Sr12Ag3Pt (R-3)

Sr12Ag3Pt was built from Sr3Pt (R-3c; itself a constructed crystal) by replacing 75% of the Pt by Ag in an ordered pattern.

How was it computed?
r2SCAN: meta-GGA DFT (VASP), gave the structure
PBEsol: plane-wave DFT (VASP), relaxed for itself
MACE-MPA-0: machine-learned potential, relaxed for itself

Computing times, on virtual CPUs of a shared AMD EPYC server
Method | k-points | One run
r2SCAN (VASP) | 5×5×5 | 3.3 min on 16 CPUs
PBEsol (VASP) | 5×5×5 | 2.9 min on 8 CPUs
MACE-MPA-0 | n/a | under 1 s on 1 CPU
One run is the wall time to compute the 16-atom cell from scratch, at fixed geometry with those k-points, plus any analysis of its bands, orbitals and charges, which differs between methods.

The density of states is a broadened average over interpolated bands, and can be 20% or more from the value at the Fermi level itself.

Where are the atoms?
The crystal is trigonal (R-3). Its primitive cell in POSCAR format:
Sr12Ag3Pt
1.0
3.8247 6.6245 0
3.8247 -6.6245 0
0 -4.4163 -14.6547
Sr Ag Pt
12 3 1
Direct
0.4587 0.2075 0.3735
0.9578 0.7197 0.8806
0.0422 0.2803 0.1194
0.5413 0.7925 0.6265
0.1224 0.5413 0.3735
0.6424 0.0422 0.8806
0.3576 0.9578 0.1194
0.8776 0.4587 0.6265
0.7925 0.8776 0.3735
0.2803 0.3576 0.8806
0.7197 0.6424 0.1194
0.2075 0.1224 0.6265
0.7479 0.2521 0.2436
0.2521 0.7479 0.7564
0.5 0.5 0.5
0 0 0

What is known of its stability?
At 0 K, MACE-MPA-0 finds no imaginary vibration in a supercell of 64 atoms. Its r2SCAN energy of mixing from Sr3Pt and Sr3Ag in the R-3c structure is −5 meV/atom.

What does the calculation predict?
Formation energy (eV/atom): r2SCAN gives −0.232, PBEsol gives −0.193, MACE-MPA-0 gives −0.231
Volume per atom (Å³): r2SCAN gives 46.41, PBEsol gives 43.87, MACE-MPA-0 gives 45.98
Bulk modulus (GPa): MACE-MPA-0 gives 15
Density of states within 0.4 eV of E_F (states/eV per atom): r2SCAN gives 0.81, PBEsol gives 0.82

It has no band gap in r2SCAN.